Relaxed structures from a DFT study of the step Cl* + H* → HCl(g) (at neighbouring atoms of two dimers in one row (Si-Cl and Ge-H)) on otherwise clean Si(001)-2×1

They can include metastable forms, forms that only their symmetry keeps from distorting, and reference structures, such as a clean host or a free molecule. Many lattices were held, and may come from another functional. Learned potentials proposed many of the starting structures, and made any amorphous part.

A slab (1 Cl, 1 Ge, 33 H and 111 Si atoms), relaxed in r2SCAN+rVV10 with the first 64 atoms held:
146
Lattice="15.3748 0 0 0 15.3748 0 0 0 21" pbc="T T F"
H 1.922 0.789 4.75
H 5.766 0.789 4.75
H 9.609 0.789 4.75
H 13.453 0.789 4.75
H 1.922 3.055 4.75
H 5.766 3.055 4.75
H 9.609 3.055 4.75
H 13.453 3.055 4.75
H 1.922 4.633 4.75
H 5.766 4.633 4.75
H 9.609 4.633 4.75
H 13.453 4.633 4.75
H 1.922 6.899 4.75
H 5.766 6.899 4.75
H 9.609 6.899 4.75
H 13.453 6.899 4.75
H 1.922 8.476 4.75
H 5.766 8.476 4.75
H 9.609 8.476 4.75
H 13.453 8.476 4.75
H 1.922 10.742 4.75
H 5.766 10.742 4.75
H 9.609 10.742 4.75
H 13.453 10.742 4.75
H 1.922 12.32 4.75
H 5.766 12.32 4.75
H 9.609 12.32 4.75
H 13.453 12.32 4.75
H 1.922 14.586 4.75
H 5.766 14.586 4.75
H 9.609 14.586 4.75
H 13.453 14.586 4.75
Si 1.922 1.922 5.718
Si 5.766 1.922 5.718
Si 9.609 1.922 5.718
Si 13.453 1.922 5.718
Si 1.922 5.766 5.718
Si 5.766 5.766 5.718
Si 9.609 5.766 5.718
Si 13.453 5.766 5.718
Si 1.922 9.609 5.718
Si 5.766 9.609 5.718
Si 9.609 9.609 5.718
Si 13.453 9.609 5.718
Si 1.922 13.453 5.718
Si 5.766 13.453 5.718
Si 9.609 13.453 5.718
Si 13.453 13.453 5.718
Si 0 1.922 7.077
Si 3.844 1.922 7.077
Si 7.687 1.922 7.077
Si 11.531 1.922 7.077
Si 0 5.766 7.077
Si 3.844 5.766 7.077
Si 7.687 5.766 7.077
Si 11.531 5.766 7.077
Si 0 9.609 7.077
Si 3.844 9.609 7.077
Si 7.687 9.609 7.077
Si 11.531 9.609 7.077
Si 0 13.453 7.077
Si 3.844 13.453 7.077
Si 7.687 13.453 7.077
Si 11.531 13.453 7.077
Si 3.902 0.003 8.426
Si 7.672 0.001 8.434
Si 11.586 -0.001 8.437
Si 15.355 0.001 8.435
Si 3.862 3.843 8.434
Si 7.628 3.845 8.434
Si 11.544 3.843 8.435
Si 15.316 3.842 8.426
Si 3.903 7.685 8.426
Si 7.668 7.688 8.434
Si 11.583 7.689 8.435
Si 15.358 7.687 8.433
Si 3.863 11.532 8.432
Si 7.64 11.528 8.438
Si 11.553 11.53 8.433
Si 15.317 11.532 8.427
Si 1.95 0.001 9.687
Si 1.892 3.843 9.687
Si 9.581 3.846 9.7
Si 1.952 7.686 9.688
Si 9.63 7.692 9.702
Si 1.895 11.532 9.687
Si 9.597 11.515 9.705
Si 9.632 15.368 9.705
Si 5.787 0.011 9.877
Si 13.477 0 9.891
Si 5.738 3.846 9.89
Si 13.43 3.835 9.877
Si 5.784 7.68 9.881
Si 13.478 7.688 9.882
Si 5.743 11.532 9.883
Si 13.435 11.538 9.882
Si 1.921 1.922 11.013
Si 9.604 1.921 11.029
Si 1.925 5.764 11.013
Si 9.577 5.773 11.017
Si 1.925 9.609 11.011
Si 9.609 9.6 11.041
Si 9.635 13.438 11.017
Si 1.921 13.454 11.012
Si 5.765 1.924 11.299
Si 13.453 1.924 11.298
Si 5.768 5.763 11.3
Si 13.476 5.756 11.274
Si 5.749 9.605 11.279
Si 13.474 9.612 11.28
Si 5.748 13.466 11.274
Si 13.45 13.455 11.299
Si 3.735 1.818 12.548
Si 0.106 2.029 12.549
Si 0.112 5.653 12.548
Si 7.799 5.693 12.543
Si 11.444 5.791 12.502
Si 3.74 5.873 12.548
Si 3.736 9.501 12.546
Si 7.776 9.595 12.509
Si 11.455 9.612 12.527
Si 0.113 9.719 12.544
Si 0.106 13.346 12.544
Si 7.782 13.446 12.496
Si 11.421 13.524 12.544
Si 3.734 13.566 12.546
Si 11.427 1.82 12.558
Si 7.785 2.051 12.568
Si 0.99 -0.001 13.28
Si 8.715 0.051 13.284
Si 2.852 3.847 13.283
Si 10.492 3.819 13.29
Si 0.99 7.687 13.276
Si 2.858 11.533 13.278
Si 8.369 7.66 13.695
Si 10.771 7.689 13.682
Si 10.86 11.554 13.682
Ge 8.424 11.524 13.782
Si 3.214 0.004 14.007
Si 0.627 3.841 14.01
Si 8.277 3.873 14.006
Si 3.212 7.687 14.004
Si 0.634 11.533 14.002
Si 10.93 15.364 13.98
H 7.858 11.554 15.208
Cl 7.621 7.699 15.631

A slab (1 Cl, 1 Ge, 33 H and 111 Si atoms), relaxed in rev-vdW-DF2 with the first 64 atoms held:
146
Lattice="15.3748 0 0 0 15.3748 0 0 0 21" pbc="T T F"
H 1.922 0.789 4.75
H 5.766 0.789 4.75
H 9.609 0.789 4.75
H 13.453 0.789 4.75
H 1.922 3.055 4.75
H 5.766 3.055 4.75
H 9.609 3.055 4.75
H 13.453 3.055 4.75
H 1.922 4.633 4.75
H 5.766 4.633 4.75
H 9.609 4.633 4.75
H 13.453 4.633 4.75
H 1.922 6.899 4.75
H 5.766 6.899 4.75
H 9.609 6.899 4.75
H 13.453 6.899 4.75
H 1.922 8.476 4.75
H 5.766 8.476 4.75
H 9.609 8.476 4.75
H 13.453 8.476 4.75
H 1.922 10.742 4.75
H 5.766 10.742 4.75
H 9.609 10.742 4.75
H 13.453 10.742 4.75
H 1.922 12.32 4.75
H 5.766 12.32 4.75
H 9.609 12.32 4.75
H 13.453 12.32 4.75
H 1.922 14.586 4.75
H 5.766 14.586 4.75
H 9.609 14.586 4.75
H 13.453 14.586 4.75
Si 1.922 1.922 5.718
Si 5.766 1.922 5.718
Si 9.609 1.922 5.718
Si 13.453 1.922 5.718
Si 1.922 5.766 5.718
Si 5.766 5.766 5.718
Si 9.609 5.766 5.718
Si 13.453 5.766 5.718
Si 1.922 9.609 5.718
Si 5.766 9.609 5.718
Si 9.609 9.609 5.718
Si 13.453 9.609 5.718
Si 1.922 13.453 5.718
Si 5.766 13.453 5.718
Si 9.609 13.453 5.718
Si 13.453 13.453 5.718
Si 0 1.922 7.077
Si 3.844 1.922 7.077
Si 7.687 1.922 7.077
Si 11.531 1.922 7.077
Si 0 5.766 7.077
Si 3.844 5.766 7.077
Si 7.687 5.766 7.077
Si 11.531 5.766 7.077
Si 0 9.609 7.077
Si 3.844 9.609 7.077
Si 7.687 9.609 7.077
Si 11.531 9.609 7.077
Si 0 13.453 7.077
Si 3.844 13.453 7.077
Si 7.687 13.453 7.077
Si 11.531 13.453 7.077
Si 3.9 0.003 8.437
Si 7.67 0.001 8.444
Si 11.585 0 8.448
Si 15.354 0.001 8.445
Si 3.862 3.843 8.445
Si 7.625 3.845 8.445
Si 11.544 3.842 8.444
Si 15.317 3.842 8.438
Si 3.903 7.685 8.438
Si 7.67 7.689 8.447
Si 11.582 7.689 8.448
Si 15.359 7.687 8.443
Si 3.864 11.532 8.443
Si 11.554 11.529 8.444
Si 15.319 11.532 8.439
Si 7.642 11.527 8.451
Si 1.948 0.001 9.711
Si 1.894 3.844 9.712
Si 9.581 3.844 9.719
Si 1.951 7.686 9.713
Si 9.631 7.691 9.732
Si 1.897 11.532 9.711
Si 9.602 11.512 9.733
Si 9.63 15.369 9.726
Si 5.786 0.013 9.893
Si 13.477 0.002 9.907
Si 5.736 3.847 9.908
Si 13.429 3.836 9.893
Si 5.784 7.679 9.899
Si 13.479 7.687 9.899
Si 5.743 11.532 9.9
Si 13.435 11.539 9.899
Si 1.92 1.922 11.049
Si 1.925 9.609 11.047
Si 9.63 13.438 11.048
Si 1.92 13.454 11.047
Si 9.603 1.921 11.061
Si 1.925 5.764 11.051
Si 9.574 5.766 11.051
Si 9.602 9.599 11.088
Si 5.764 1.925 11.322
Si 13.453 1.926 11.321
Si 5.768 5.763 11.327
Si 13.476 5.756 11.298
Si 5.743 9.605 11.303
Si 13.477 9.612 11.302
Si 5.742 13.468 11.295
Si 13.452 13.458 11.32
Si 11.449 5.799 12.542
Si 7.771 13.452 12.534
Si 3.74 1.809 12.589
Si 11.431 1.817 12.596
Si 0.1 2.039 12.59
Si 7.777 2.068 12.608
Si 0.105 5.644 12.592
Si 7.794 5.678 12.584
Si 3.745 5.884 12.593
Si 3.739 9.491 12.591
Si 7.759 9.593 12.555
Si 11.469 9.605 12.575
Si 0.108 9.727 12.586
Si 0.1 13.337 12.585
Si 11.427 13.544 12.576
Si 3.738 13.576 12.589
Si 0.989 0 13.323
Si 8.718 0.062 13.326
Si 2.852 3.847 13.327
Si 10.489 3.823 13.335
Si 0.99 7.686 13.321
Si 2.857 11.533 13.322
Si 8.372 7.652 13.731
Si 10.872 11.562 13.712
Si 10.791 7.688 13.768
Ge 8.419 11.528 13.833
Si 3.23 0.005 14.093
Si 0.61 3.841 14.097
Si 8.255 3.874 14.1
Si 3.228 7.687 14.094
Si 0.614 11.534 14.088
Si 10.951 15.369 14.063
H 7.856 11.565 15.276
Cl 7.601 7.682 15.683

A slab (1 Cl, 1 Ge, 33 H and 111 Si atoms), relaxed in PBEsol with the first 64 atoms held:
146
Lattice="15.3748 0 0 0 15.3748 0 0 0 21" pbc="T T F"
H 1.922 0.789 4.75
H 5.766 0.789 4.75
H 9.609 0.789 4.75
H 13.453 0.789 4.75
H 1.922 3.055 4.75
H 5.766 3.055 4.75
H 9.609 3.055 4.75
H 13.453 3.055 4.75
H 1.922 4.633 4.75
H 5.766 4.633 4.75
H 9.609 4.633 4.75
H 13.453 4.633 4.75
H 1.922 6.899 4.75
H 5.766 6.899 4.75
H 9.609 6.899 4.75
H 13.453 6.899 4.75
H 1.922 8.476 4.75
H 5.766 8.476 4.75
H 9.609 8.476 4.75
H 13.453 8.476 4.75
H 1.922 10.742 4.75
H 5.766 10.742 4.75
H 9.609 10.742 4.75
H 13.453 10.742 4.75
H 1.922 12.32 4.75
H 5.766 12.32 4.75
H 9.609 12.32 4.75
H 13.453 12.32 4.75
H 1.922 14.586 4.75
H 5.766 14.586 4.75
H 9.609 14.586 4.75
H 13.453 14.586 4.75
Si 1.922 1.922 5.718
Si 5.766 1.922 5.718
Si 9.609 1.922 5.718
Si 13.453 1.922 5.718
Si 1.922 5.766 5.718
Si 5.766 5.766 5.718
Si 9.609 5.766 5.718
Si 13.453 5.766 5.718
Si 1.922 9.609 5.718
Si 5.766 9.609 5.718
Si 9.609 9.609 5.718
Si 13.453 9.609 5.718
Si 1.922 13.453 5.718
Si 5.766 13.453 5.718
Si 9.609 13.453 5.718
Si 13.453 13.453 5.718
Si 0 1.922 7.077
Si 3.844 1.922 7.077
Si 7.687 1.922 7.077
Si 11.531 1.922 7.077
Si 0 5.766 7.077
Si 3.844 5.766 7.077
Si 7.687 5.766 7.077
Si 11.531 5.766 7.077
Si 0 9.609 7.077
Si 3.844 9.609 7.077
Si 7.687 9.609 7.077
Si 11.531 9.609 7.077
Si 0 13.453 7.077
Si 3.844 13.453 7.077
Si 7.687 13.453 7.077
Si 11.531 13.453 7.077
Si 3.904 0.004 8.422
Si 11.593 -0.001 8.433
Si 15.36 0.002 8.427
Si 3.859 3.845 8.436
Si 7.619 3.844 8.435
Si 11.539 3.841 8.436
Si 15.302 3.844 8.431
Si 3.914 7.684 8.425
Si 7.682 7.693 8.445
Si 11.598 7.69 8.437
Si 15.366 7.685 8.431
Si 3.861 11.53 8.431
Si 7.625 11.529 8.431
Si 11.551 11.53 8.429
Si 15.309 11.53 8.428
Si 7.668 15.373 8.43
Si 1.952 0.003 9.684
Si 9.634 -0.001 9.696
Si 1.885 3.846 9.687
Si 9.573 3.851 9.7
Si 1.961 7.684 9.686
Si 9.653 7.693 9.719
Si 1.892 11.529 9.686
Si 9.586 11.508 9.688
Si 5.785 0.018 9.871
Si 13.487 0.011 9.877
Si 13.416 3.845 9.886
Si 5.733 3.855 9.893
Si 5.792 7.675 9.882
Si 13.493 7.676 9.881
Si 5.737 11.523 9.884
Si 13.424 11.526 9.883
Si 1.917 1.923 11.014
Si 9.601 1.917 11.028
Si 1.923 5.765 11.022
Si 9.595 5.763 11.036
Si 1.924 9.607 11.014
Si 9.609 13.431 10.999
Si 1.917 13.454 11.008
Si 9.608 9.627 11.061
Si 5.757 1.928 11.289
Si 13.448 1.924 11.291
Si 5.782 5.77 11.311
Si 13.445 5.761 11.295
Si 5.744 9.594 11.279
Si 13.472 9.598 11.275
Si 5.719 13.469 11.253
Si 13.471 13.461 11.266
Si 3.734 1.806 12.543
Si 11.423 1.811 12.548
Si 0.097 2.048 12.545
Si 0.097 5.639 12.545
Si 3.746 5.896 12.549
Si 3.735 9.478 12.549
Si 7.765 9.543 12.518
Si 0.108 9.725 12.54
Si 0.104 13.332 12.539
Si 7.746 13.463 12.472
Si 3.725 13.588 12.545
Si 11.447 13.59 12.506
Si 7.769 2.09 12.561
Si 7.817 5.709 12.553
Si 11.425 5.884 12.553
Si 11.478 9.428 12.564
Si 1 0.005 13.229
Si 8.707 0.076 13.229
Si 2.839 3.855 13.233
Si 10.506 3.855 13.227
Si 1.003 7.679 13.235
Si 2.842 11.531 13.222
Si 10.75 11.503 13.242
Si 8.475 7.65 13.729
Ge 8.377 11.52 13.721
Si 3.208 0.011 14.032
Si 0.629 3.844 14.028
Si 8.304 3.887 14.014
Si 3.21 7.686 14.037
Si 10.892 7.66 14.045
Si 0.633 11.529 14.016
Si 10.913 15.371 14.018
H 8.053 11.575 15.227
Cl 7.577 7.687 15.619
